Relaxed structures from a DFT study of these cases:
- (cyclopentadienyl)tris(dimethylamido)hafnium adsorbed on a full inhibitor layer of (dimethylamino)trimethylsilane (bound by SiMe3(NMe2) → SiC5H14N* + ½ H2; 1.9 per nm²), less one molecule per cell, on bare Ru(0001)
- the reaction [C5H14NSi]* + HfCp(NMe2)3 → NMe2* + [C5H14NSi]Hf(C5H5)(NMe2)2* (HfCp(NMe2)3 = (cyclopentadienyl)tris(dimethylamido)hafnium) at a full inhibitor layer of (dimethylamino)trimethylsilane (bound by SiMe3(NMe2) → SiC5H14N* + ½ H2; 1.9 per nm²) on bare Ru(0001)
- the reaction HfCp(NMe2)3 → C11H22HfN3* + H* (by C-H scission; HfCp(NMe2)3 = (cyclopentadienyl)tris(dimethylamido)hafnium) at a full inhibitor layer of (dimethylamino)trimethylsilane (bound by SiMe3(NMe2) → SiC5H14N* + ½ H2; 1.9 per nm²), less one molecule per cell, on bare Ru(0001)
- the reaction HfCp(NMe2)3 → C11H22HfN3* + H* (by C-H scission; HfCp(NMe2)3 = (cyclopentadienyl)tris(dimethylamido)hafnium) at a full inhibitor layer of (dimethylamino)trimethylsilane (bound by SiMe3(NMe2) → SiC5H14N* + ½ H2; 1.9 per nm²) on bare Ru(0001)
- the reaction HfCp(NMe2)3 → Hf(C5H5)(NMe2)2* + NMe2* (HfCp(NMe2)3 = (cyclopentadienyl)tris(dimethylamido)hafnium) at a full inhibitor layer of (dimethylamino)trimethylsilane (bound by SiMe3(NMe2) → SiC5H14N* + ½ H2; 1.9 per nm²) on bare Ru(0001)
- (cyclopentadienyl)tris(dimethylamido)hafnium adsorbed on a full inhibitor layer of (dimethylamino)trimethylsilane (bound by SiMe3(NMe2) → SiC5H14N* + ½ H2; 1.9 per nm²) on bare Ru(0001)

They can include metastable forms and reference structures, such as a clean host or a free molecule. Learned potentials proposed many of the starting structures, and made any amorphous part.

A slab (C21H51HfN5Ru100Si2), relaxed in r2SCAN+rVV10 with the first 50 atoms held:
180
Lattice="13.485 0 0 -6.7425 11.6784 0 0 0 27.5" pbc="T T F"
Ru 0 1.557 6
Ru 2.697 1.557 6
Ru 5.394 1.557 6
Ru 8.091 1.557 6
Ru 10.788 1.557 6
Ru -1.349 3.893 6
Ru 1.348 3.893 6
Ru 4.045 3.893 6
Ru 6.742 3.893 6
Ru 9.439 3.893 6
Ru -2.697 6.229 6
Ru 0 6.229 6
Ru 2.697 6.229 6
Ru 5.394 6.229 6
Ru 8.091 6.229 6
Ru -4.046 8.564 6
Ru -1.349 8.564 6
Ru 1.348 8.564 6
Ru 4.045 8.564 6
Ru 6.742 8.564 6
Ru -5.394 10.9 6
Ru -2.697 10.9 6
Ru 0 10.9 6
Ru 2.697 10.9 6
Ru 5.394 10.9 6
Ru 1.348 0.779 8.126
Ru 4.045 0.779 8.126
Ru 6.742 0.779 8.126
Ru 9.439 0.779 8.126
Ru 12.136 0.779 8.126
Ru 0 3.114 8.126
Ru 2.697 3.114 8.126
Ru 5.394 3.114 8.126
Ru 8.091 3.114 8.126
Ru 10.788 3.114 8.126
Ru -1.349 5.45 8.126
Ru 1.348 5.45 8.126
Ru 4.045 5.45 8.126
Ru 6.742 5.45 8.126
Ru 9.439 5.45 8.126
Ru -2.697 7.786 8.126
Ru 0 7.786 8.126
Ru 2.697 7.786 8.126
Ru 5.394 7.786 8.126
Ru 8.091 7.786 8.126
Ru -4.046 10.121 8.126
Ru -1.349 10.121 8.126
Ru 1.348 10.121 8.126
Ru 4.045 10.121 8.126
Ru 6.742 10.121 8.126
Ru 2.695 1.571 10.213
Ru 10.789 1.56 10.23
Ru -1.346 3.89 10.248
Ru 4.038 3.9 10.245
Ru 6.743 3.912 10.24
Ru 9.44 3.896 10.249
Ru 0.001 6.224 10.236
Ru -4.058 8.553 10.24
Ru 4.057 8.554 10.244
Ru -5.405 10.89 10.242
Ru 0.018 10.89 10.219
Ru 5.395 10.899 10.243
Ru -0.004 1.568 10.255
Ru 5.396 1.559 10.27
Ru 8.089 1.553 10.263
Ru 1.342 3.892 10.259
Ru -2.701 6.228 10.254
Ru 2.699 6.228 10.25
Ru 5.41 6.238 10.276
Ru 8.073 6.242 10.274
Ru 6.742 8.544 10.274
Ru -1.348 8.564 10.258
Ru 1.351 8.572 10.257
Ru -2.699 10.905 10.263
Ru 2.687 10.892 10.256
Ru 1.35 0.765 12.296
Ru 4.015 0.808 12.3
Ru 6.752 0.764 12.328
Ru 9.476 0.803 12.285
Ru 12.122 0.759 12.272
Ru 5.394 3.112 12.278
Ru 8.115 3.092 12.28
Ru 10.76 3.117 12.278
Ru 3.993 5.425 12.276
Ru 9.485 5.432 12.27
Ru -1.361 5.463 12.286
Ru 1.368 5.473 12.288
Ru 0.001 7.733 12.292
Ru -2.661 7.773 12.283
Ru 2.667 7.78 12.291
Ru -4.038 10.12 12.271
Ru -1.34 10.122 12.313
Ru 4.024 10.147 12.281
Ru 6.742 10.162 12.265
Ru -0.038 3.135 12.383
Ru 2.682 3.109 12.357
Ru 1.329 10.122 12.39
Ru 6.754 5.408 12.451
Ru 5.361 7.807 12.451
Ru 8.145 7.809 12.504
C 2.453 1.762 14.046
C 0.067 10.811 13.985
H 1.715 0.85 14.125
H -1.059 10.458 14.111
H 6.712 0.277 14.191
H 5.615 3.129 14.392
H 7.99 3.127 14.391
H -3.938 10.01 14.393
H 4.064 10.067 14.361
H 3.385 1.32 14.477
H -2.754 7.913 14.473
H 2.885 8.036 14.453
N 6.8 4.891 14.588
N 8.619 8.106 14.646
N 4.996 8.159 14.594
H 5.851 10.105 14.595
H 11.413 2.252 14.738
N -0.131 3.081 14.735
H 4.706 4.637 14.725
H 8.904 4.624 14.733
H 12.716 1.054 14.789
H -1.656 4.525 14.849
H -5.674 10.067 14.828
H 9.043 0.564 14.857
C 5.63 4.105 14.947
C 7.972 4.101 14.948
H -3.602 6.413 14.905
H 3.708 6.515 14.903
C 4.935 9.584 14.883
H -0.024 5.195 14.951
Hf 6.786 7.023 15.013
C 3.727 7.594 15.036
C -4.748 9.518 14.993
C -3.606 7.491 15.058
C -1.084 2.037 15.162
H 2.32 5.092 15.155
H 0.874 7.806 15.188
Si 1.548 2.747 15.343
C -0.653 4.361 15.263
H -0.796 8.111 15.628
Si 0.46 10.21 15.726
C 9.288 0.32 15.898
C 2.285 4.345 15.949
C 0.238 8.363 15.88
H 4.718 9.785 15.94
H 10.382 0.346 15.987
H 5.639 3.813 16.009
H 7.96 3.8 16.005
H -4.424 9.649 16.036
H -3.384 7.72 16.112
H 3.513 7.845 16.085
N 2.052 10.682 16.248
H 12.315 1.996 16.257
H 3.3 4.16 16.307
H -0.724 4.339 16.362
H 8.888 1.12 16.546
H -1.846 10.753 16.519
H 0.997 0.666 16.65
H 5.987 0.431 16.807
H 1.705 4.739 16.788
C -0.833 11.017 16.84
C 1.416 1.651 16.871
H 0.423 8.011 16.899
H 2.426 1.496 17.265
H 4.612 6.03 17.285
C 5.603 6.458 17.303
H 6.914 4.675 17.39
C 6.816 5.746 17.354
H 8.927 6.414 17.433
C 7.879 6.664 17.373
C 5.92 7.836 17.356
C 7.317 7.969 17.389
H 5.208 8.644 17.4
H 7.859 8.897 17.47
C 2.426 10.326 17.605
H 0.821 2.1 17.671
H 3.516 10.383 17.724
H 2.119 9.305 17.84
H -0.727 10.708 17.884
H 1.989 10.998 18.363

A slab (C10H28N2Ru100Si2), relaxed in r2SCAN+rVV10 with the first 50 atoms held:
142
Lattice="13.485 0 0 -6.7425 11.6784 0 0 0 25" pbc="T T F"
Ru 0 1.557 6
Ru 2.697 1.557 6
Ru 5.394 1.557 6
Ru 8.091 1.557 6
Ru 10.788 1.557 6
Ru -1.349 3.893 6
Ru 1.348 3.893 6
Ru 4.045 3.893 6
Ru 6.742 3.893 6
Ru 9.439 3.893 6
Ru -2.697 6.229 6
Ru 0 6.229 6
Ru 2.697 6.229 6
Ru 5.394 6.229 6
Ru 8.091 6.229 6
Ru -4.046 8.564 6
Ru -1.349 8.564 6
Ru 1.348 8.564 6
Ru 4.045 8.564 6
Ru 6.742 8.564 6
Ru -5.394 10.9 6
Ru -2.697 10.9 6
Ru 0 10.9 6
Ru 2.697 10.9 6
Ru 5.394 10.9 6
Ru 1.348 0.779 8.126
Ru 4.045 0.779 8.126
Ru 6.742 0.779 8.126
Ru 9.439 0.779 8.126
Ru 12.136 0.779 8.126
Ru 0 3.114 8.126
Ru 2.697 3.114 8.126
Ru 5.394 3.114 8.126
Ru 8.091 3.114 8.126
Ru 10.788 3.114 8.126
Ru -1.349 5.45 8.126
Ru 1.348 5.45 8.126
Ru 4.045 5.45 8.126
Ru 6.742 5.45 8.126
Ru 9.439 5.45 8.126
Ru -2.697 7.786 8.126
Ru 0 7.786 8.126
Ru 2.697 7.786 8.126
Ru 5.394 7.786 8.126
Ru 8.091 7.786 8.126
Ru -4.046 10.121 8.126
Ru -1.349 10.121 8.126
Ru 1.348 10.121 8.126
Ru 4.045 10.121 8.126
Ru 6.742 10.121 8.126
Ru 2.691 1.567 10.215
Ru 1.345 3.894 10.249
Ru 4.047 3.901 10.245
Ru 6.747 3.897 10.245
Ru -0.005 6.222 10.243
Ru 8.094 6.228 10.248
Ru -4.043 8.563 10.248
Ru -1.343 8.574 10.241
Ru 4.041 8.568 10.244
Ru -5.402 10.896 10.247
Ru -0.008 10.888 10.2
Ru -0.007 1.567 10.273
Ru 5.397 1.564 10.263
Ru 8.093 1.552 10.259
Ru 10.79 1.557 10.254
Ru -1.347 3.893 10.258
Ru 9.441 3.893 10.262
Ru -2.698 6.228 10.258
Ru 2.699 6.233 10.25
Ru 5.401 6.227 10.258
Ru 1.351 8.585 10.256
Ru 6.744 8.567 10.251
Ru -2.691 10.904 10.254
Ru 2.686 10.89 10.269
Ru 5.384 10.896 10.262
Ru 1.353 0.762 12.314
Ru 4.01 0.814 12.313
Ru 6.729 0.797 12.324
Ru 9.474 0.829 12.305
Ru 12.124 0.779 12.293
Ru 2.704 3.103 12.326
Ru 5.428 3.149 12.294
Ru 8.102 3.111 12.304
Ru 10.764 3.111 12.304
Ru 4.048 5.437 12.289
Ru 6.748 5.441 12.306
Ru 9.438 5.45 12.302
Ru -1.372 5.484 12.296
Ru 1.371 5.493 12.277
Ru 0 7.744 12.292
Ru -2.682 7.805 12.304
Ru 2.671 7.761 12.29
Ru 5.421 7.761 12.289
Ru 8.105 7.789 12.302
Ru -4.033 10.083 12.297
Ru 6.782 10.122 12.285
Ru -0.003 3.162 12.395
Ru -1.41 10.097 12.361
Ru 4.092 10.087 12.41
Ru 1.374 10.104 12.492
C -0.112 10.855 13.729
H 6.734 0.361 14.042
C 2.554 1.726 13.999
H 1.736 0.917 14.18
H 3.47 1.243 14.425
H 4.086 7.684 14.64
N 4.2 9.804 14.614
N 0.179 3.352 14.718
H 5.738 8.354 14.709
Si 2.371 10.047 14.656
H -0.379 10.51 14.735
H 2.792 5.284 14.808
H 0.438 5.466 14.786
H 11.712 2.573 14.909
H -1.245 4.91 14.857
H 6.064 10.72 14.948
H 11.408 0.134 14.977
H -0.47 1.38 15.042
C 4.697 8.493 15.048
H 9.199 0.846 15.225
Si 1.892 2.972 15.236
C -0.221 4.695 15.191
C -0.771 2.391 15.311
H 1.938 7.656 15.338
C 5.018 10.826 15.267
H 3.943 4.234 15.617
C 2.886 4.514 15.578
C 1.72 8.644 15.747
C 2.18 11.595 15.731
H 0.631 8.723 15.807
H 7.878 0.017 16.032
H 4.688 8.413 16.143
H -0.202 4.748 16.29
H -0.805 2.482 16.404
H 4.971 10.73 16.361
H 2.607 4.939 16.548
H 2.772 11.509 16.646
H 1.323 1.115 16.841
H 2.123 8.703 16.764
C 1.804 2.094 16.895
H 2.829 1.937 17.245
H 1.291 2.687 17.657

A slab (C10H28N2Ru100Si2), relaxed in r2SCAN+rVV10 with the first 50 atoms held:
142
Lattice="13.485 0 0 -6.7425 11.6784 0 0 0 25" pbc="T T F"
Ru 0 1.557 6
Ru 2.697 1.557 6
Ru 5.394 1.557 6
Ru 8.091 1.557 6
Ru 10.788 1.557 6
Ru -1.349 3.893 6
Ru 1.348 3.893 6
Ru 4.045 3.893 6
Ru 6.742 3.893 6
Ru 9.439 3.893 6
Ru -2.697 6.229 6
Ru 0 6.229 6
Ru 2.697 6.229 6
Ru 5.394 6.229 6
Ru 8.091 6.229 6
Ru -4.046 8.564 6
Ru -1.349 8.564 6
Ru 1.348 8.564 6
Ru 4.045 8.564 6
Ru 6.742 8.564 6
Ru -5.394 10.9 6
Ru -2.697 10.9 6
Ru 0 10.9 6
Ru 2.697 10.9 6
Ru 5.394 10.9 6
Ru 1.348 0.779 8.126
Ru 4.045 0.779 8.126
Ru 6.742 0.779 8.126
Ru 9.439 0.779 8.126
Ru 12.136 0.779 8.126
Ru 0 3.114 8.126
Ru 2.697 3.114 8.126
Ru 5.394 3.114 8.126
Ru 8.091 3.114 8.126
Ru 10.788 3.114 8.126
Ru -1.349 5.45 8.126
Ru 1.348 5.45 8.126
Ru 4.045 5.45 8.126
Ru 6.742 5.45 8.126
Ru 9.439 5.45 8.126
Ru -2.697 7.786 8.126
Ru 0 7.786 8.126
Ru 2.697 7.786 8.126
Ru 5.394 7.786 8.126
Ru 8.091 7.786 8.126
Ru -4.046 10.121 8.126
Ru -1.349 10.121 8.126
Ru 1.348 10.121 8.126
Ru 4.045 10.121 8.126
Ru 6.742 10.121 8.126
Ru 2.695 1.565 10.24
Ru 5.396 1.568 10.245
Ru 8.095 1.558 10.245
Ru 6.741 3.893 10.247
Ru -0.002 6.227 10.249
Ru -1.346 8.559 10.226
Ru 4.046 8.566 10.248
Ru -2.697 10.888 10.249
Ru 0.008 10.888 10.249
Ru 5.385 10.891 10.245
Ru 0.006 1.569 10.252
Ru 10.776 1.562 10.252
Ru -1.341 3.887 10.259
Ru 1.347 3.887 10.263
Ru 4.045 3.894 10.256
Ru 9.437 3.897 10.26
Ru -2.699 6.226 10.252
Ru 2.696 6.228 10.257
Ru 5.394 6.23 10.251
Ru 8.092 6.23 10.252
Ru -4.049 8.565 10.251
Ru 1.341 8.571 10.26
Ru 6.741 8.558 10.259
Ru -5.385 10.908 10.256
Ru 2.688 10.895 10.257
Ru 12.126 0.747 12.294
Ru 1.299 0.761 12.336
Ru 4.04 0.767 12.299
Ru 6.721 0.798 12.299
Ru 9.442 0.802 12.295
Ru 2.722 3.12 12.296
Ru 8.098 3.126 12.303
Ru 10.75 3.124 12.298
Ru 5.383 3.154 12.3
Ru 4.048 5.448 12.305
Ru 6.743 5.442 12.306
Ru -1.36 5.481 12.291
Ru 1.356 5.47 12.295
Ru 9.439 5.458 12.304
Ru -2.705 7.786 12.298
Ru -0.019 7.762 12.29
Ru 2.712 7.767 12.294
Ru 5.389 7.777 12.307
Ru 8.098 7.781 12.305
Ru -4.043 10.081 12.301
Ru 4.043 10.092 12.287
Ru 6.76 10.111 12.319
Ru -1.353 10.166 12.331
Ru 0.01 3.145 12.407
Ru 1.374 10.093 12.412
C 0.051 0.229 14.036
C -1.176 11.514 14.027
H 12.398 0.449 14.156
H 6.339 0.693 14.17
H 4.649 0.286 14.465
H 6.871 10.883 14.473
N -0.003 3.111 14.724
N 1.323 10.096 14.727
H 11.424 2.572 14.838
H -1.739 4.314 14.81
H -1.102 7.954 14.838
H 3.22 11.012 14.84
H 8.607 0.475 14.867
H 3.052 2.039 14.928
H 1.865 4.108 14.946
H 0.443 5.164 14.918
H 1.269 7.981 14.931
H 2.889 8.693 14.935
C -1.385 3.354 15.201
C 2.207 11.176 15.224
Si 0.62 1.493 15.289
C 0.831 4.203 15.279
C 1.858 8.83 15.28
Si -0.404 10.34 15.265
C -1.247 8.715 15.61
C 2.436 1.568 15.698
H -2.326 8.895 15.664
H 2.785 0.535 15.809
H -1.428 3.384 16.297
H 2.243 11.185 16.321
H 0.797 4.205 16.378
H 1.858 8.851 16.38
H -0.921 8.314 16.576
H 2.597 2.081 16.65
H 6.758 0.573 16.845
H 12.185 0.922 16.811
C -0.226 1.085 16.918
C -0.369 11.233 16.919
H 0.21 0.16 17.305
H -1.396 11.297 17.292
H -0.072 1.857 17.677
H 0.214 10.699 17.674

A slab (C10H28N2Ru100Si2), relaxed in r2SCAN+rVV10 with the first 50 atoms held:
142
Lattice="13.485 0 0 -6.7425 11.6784 0 0 0 25" pbc="T T F"
Ru 0 1.557 6
Ru 2.697 1.557 6
Ru 5.394 1.557 6
Ru 8.091 1.557 6
Ru 10.788 1.557 6
Ru -1.349 3.893 6
Ru 1.348 3.893 6
Ru 4.045 3.893 6
Ru 6.742 3.893 6
Ru 9.439 3.893 6
Ru -2.697 6.229 6
Ru 0 6.229 6
Ru 2.697 6.229 6
Ru 5.394 6.229 6
Ru 8.091 6.229 6
Ru -4.046 8.564 6
Ru -1.349 8.564 6
Ru 1.348 8.564 6
Ru 4.045 8.564 6
Ru 6.742 8.564 6
Ru -5.394 10.9 6
Ru -2.697 10.9 6
Ru 0 10.9 6
Ru 2.697 10.9 6
Ru 5.394 10.9 6
Ru 1.348 0.779 8.126
Ru 4.045 0.779 8.126
Ru 6.742 0.779 8.126
Ru 9.439 0.779 8.126
Ru 12.136 0.779 8.126
Ru 0 3.114 8.126
Ru 2.697 3.114 8.126
Ru 5.394 3.114 8.126
Ru 8.091 3.114 8.126
Ru 10.788 3.114 8.126
Ru -1.349 5.45 8.126
Ru 1.348 5.45 8.126
Ru 4.045 5.45 8.126
Ru 6.742 5.45 8.126
Ru 9.439 5.45 8.126
Ru -2.697 7.786 8.126
Ru 0 7.786 8.126
Ru 2.697 7.786 8.126
Ru 5.394 7.786 8.126
Ru 8.091 7.786 8.126
Ru -4.046 10.121 8.126
Ru -1.349 10.121 8.126
Ru 1.348 10.121 8.126
Ru 4.045 10.121 8.126
Ru 6.742 10.121 8.126
Ru 0.001 1.566 10.249
Ru 5.396 1.563 10.248
Ru 8.087 1.562 10.246
Ru 5.394 6.228 10.249
Ru 8.088 6.23 10.248
Ru -1.347 8.561 10.236
Ru 4.041 8.565 10.244
Ru -2.687 10.89 10.245
Ru 2.694 1.565 10.257
Ru 10.782 1.558 10.257
Ru -1.342 3.893 10.258
Ru 1.346 3.891 10.263
Ru 4.049 3.9 10.256
Ru 6.741 3.896 10.251
Ru 9.439 3.894 10.253
Ru -2.7 6.228 10.257
Ru 0.001 6.222 10.253
Ru 2.694 6.229 10.256
Ru -4.047 8.561 10.253
Ru 1.347 8.573 10.263
Ru 6.74 8.562 10.258
Ru -5.395 10.912 10.257
Ru 0.006 10.889 10.254
Ru 2.69 10.89 10.255
Ru 5.389 10.898 10.254
Ru 1.337 0.746 12.328
Ru 4.06 0.784 12.279
Ru 6.741 0.827 12.276
Ru 9.456 0.795 12.291
Ru 12.106 0.756 12.276
Ru 2.729 3.133 12.324
Ru 5.416 3.121 12.299
Ru 8.086 3.124 12.304
Ru 10.753 3.13 12.293
Ru 6.742 5.448 12.304
Ru -1.372 5.465 12.289
Ru 1.364 5.477 12.29
Ru 4.052 5.471 12.303
Ru 9.438 5.46 12.307
Ru -2.712 7.76 12.295
Ru -0.008 7.763 12.307
Ru 2.715 7.755 12.295
Ru 5.389 7.782 12.306
Ru 8.09 7.779 12.303
Ru -4.064 10.098 12.288
Ru -1.377 10.146 12.336
Ru 4.075 10.119 12.296
Ru 6.74 10.087 12.301
Ru -0.015 3.109 12.389
Ru 1.356 10.139 12.396
C 1.291 0.359 14.428
H 3.022 3.595 14.383
C -1.641 10.561 14.416
H 0.165 7.391 14.481
H 9.3 0.369 14.607
N -0.113 3.041 14.662
H 11.248 3.072 14.655
N 1.374 10.285 14.67
H -6.29 11.395 14.732
H -1.699 11.633 14.672
H 7.552 0.659 14.796
H 11.968 1.447 14.788
H -0.86 5.007 14.847
H -2.563 10.091 14.79
H -4.533 11.533 14.769
H 0.91 4.889 14.88
H 2.364 8.417 14.901
H 3.43 9.83 14.87
C 8.376 0 15.087
C -1.413 2.492 15.101
C -0.015 4.41 15.211
C 2.464 9.455 15.229
Si 1.225 1.978 15.305
C 2.817 2.951 15.266
C -0.295 7.901 15.349
Si -0.247 9.766 15.327
H 3.67 2.275 15.362
H -1.333 7.559 15.403
H 2.85 3.654 16.106
H 8.521 0.065 16.173
H 11.97 2.552 16.193
H 0.242 7.519 16.225
H -0.049 4.399 16.31
H 2.464 9.492 16.327
C 0.849 1.694 17.128
C -0.29 10.293 17.133
H 0.009 1.012 17.275
H -0.377 11.374 17.252
H 1.726 1.224 17.581
H -1.177 9.844 17.59
H 0.649 2.611 17.688
H 0.575 9.955 17.711

A slab (C10H28N2Ru100Si2), relaxed in r2SCAN+rVV10 with the first 50 atoms held:
142
Lattice="13.485 0 0 -6.7425 11.6784 0 0 0 25" pbc="T T F"
Ru 0 1.557 6
Ru 2.697 1.557 6
Ru 5.394 1.557 6
Ru 8.091 1.557 6
Ru 10.788 1.557 6
Ru -1.349 3.893 6
Ru 1.348 3.893 6
Ru 4.045 3.893 6
Ru 6.742 3.893 6
Ru 9.439 3.893 6
Ru -2.697 6.229 6
Ru 0 6.229 6
Ru 2.697 6.229 6
Ru 5.394 6.229 6
Ru 8.091 6.229 6
Ru -4.046 8.564 6
Ru -1.349 8.564 6
Ru 1.348 8.564 6
Ru 4.045 8.564 6
Ru 6.742 8.564 6
Ru -5.394 10.9 6
Ru -2.697 10.9 6
Ru 0 10.9 6
Ru 2.697 10.9 6
Ru 5.394 10.9 6
Ru 1.348 0.779 8.126
Ru 4.045 0.779 8.126
Ru 6.742 0.779 8.126
Ru 9.439 0.779 8.126
Ru 12.136 0.779 8.126
Ru 0 3.114 8.126
Ru 2.697 3.114 8.126
Ru 5.394 3.114 8.126
Ru 8.091 3.114 8.126
Ru 10.788 3.114 8.126
Ru -1.349 5.45 8.126
Ru 1.348 5.45 8.126
Ru 4.045 5.45 8.126
Ru 6.742 5.45 8.126
Ru 9.439 5.45 8.126
Ru -2.697 7.786 8.126
Ru 0 7.786 8.126
Ru 2.697 7.786 8.126
Ru 5.394 7.786 8.126
Ru 8.091 7.786 8.126
Ru -4.046 10.121 8.126
Ru -1.349 10.121 8.126
Ru 1.348 10.121 8.126
Ru 4.045 10.121 8.126
Ru 6.742 10.121 8.126
Ru 2.692 1.566 10.215
Ru 1.345 3.894 10.249
Ru 4.046 3.901 10.245
Ru 6.748 3.897 10.244
Ru -0.005 6.22 10.244
Ru 2.7 6.232 10.249
Ru 8.094 6.228 10.248
Ru -4.043 8.563 10.248
Ru -1.343 8.574 10.242
Ru 4.041 8.567 10.242
Ru -5.402 10.895 10.247
Ru -0.008 10.889 10.199
Ru -0.006 1.566 10.272
Ru 5.397 1.563 10.262
Ru 8.093 1.552 10.257
Ru 10.79 1.557 10.255
Ru -1.347 3.892 10.258
Ru 9.441 3.894 10.262
Ru -2.698 6.227 10.258
Ru 5.401 6.227 10.259
Ru 1.353 8.584 10.258
Ru 6.743 8.566 10.253
Ru -2.69 10.904 10.255
Ru 2.686 10.89 10.268
Ru 5.385 10.897 10.261
Ru 1.353 0.76 12.314
Ru 4.011 0.814 12.314
Ru 6.729 0.799 12.322
Ru 9.475 0.827 12.306
Ru 12.124 0.779 12.293
Ru 2.704 3.104 12.327
Ru 5.428 3.148 12.293
Ru 8.102 3.111 12.303
Ru 10.763 3.111 12.303
Ru 4.049 5.433 12.287
Ru 6.75 5.438 12.306
Ru 9.438 5.45 12.302
Ru -1.372 5.482 12.297
Ru 1.372 5.493 12.278
Ru -0.001 7.743 12.293
Ru -2.681 7.805 12.304
Ru 2.668 7.762 12.288
Ru 5.421 7.763 12.295
Ru 8.107 7.788 12.302
Ru -4.033 10.083 12.297
Ru 6.78 10.124 12.285
Ru -0.004 3.16 12.394
Ru -1.41 10.095 12.363
Ru 4.09 10.089 12.405
Ru 1.373 10.104 12.489
C -0.108 10.854 13.731
H 6.729 0.349 14.049
C 2.555 1.725 13.999
H 1.74 0.913 14.18
H 3.472 1.244 14.425
H 3.94 7.66 14.628
H 5.639 8.226 14.565
N 4.185 9.771 14.601
N 0.169 3.332 14.719
Si 2.364 10.075 14.653
H -0.378 10.491 14.73
H 2.744 5.298 14.806
H 0.395 5.449 14.804
H 11.714 2.52 14.901
H -1.278 4.866 14.871
H 11.483 0.068 15.01
H -0.451 1.346 15.021
C 4.63 8.428 14.984
H 6.09 10.592 14.96
H 9.284 0.887 15.155
Si 1.887 2.971 15.233
C -0.251 4.665 15.204
C -0.766 2.349 15.301
C 5.048 10.739 15.278
H 1.824 7.72 15.387
H 3.925 4.261 15.59
C 2.862 4.525 15.57
C 2.231 11.658 15.685
C 1.684 8.724 15.791
H 0.606 8.866 15.908
H 7.933 0.129 15.981
H 4.717 8.338 16.075
H -0.233 4.707 16.303
H -0.801 2.428 16.395
H 4.992 10.62 16.369
H 2.592 4.939 16.547
H 2.82 11.576 16.602
H 1.348 1.111 16.846
H 2.141 8.77 16.786
C 1.813 2.097 16.896
H 2.84 1.958 17.247
H 1.29 2.685 17.655
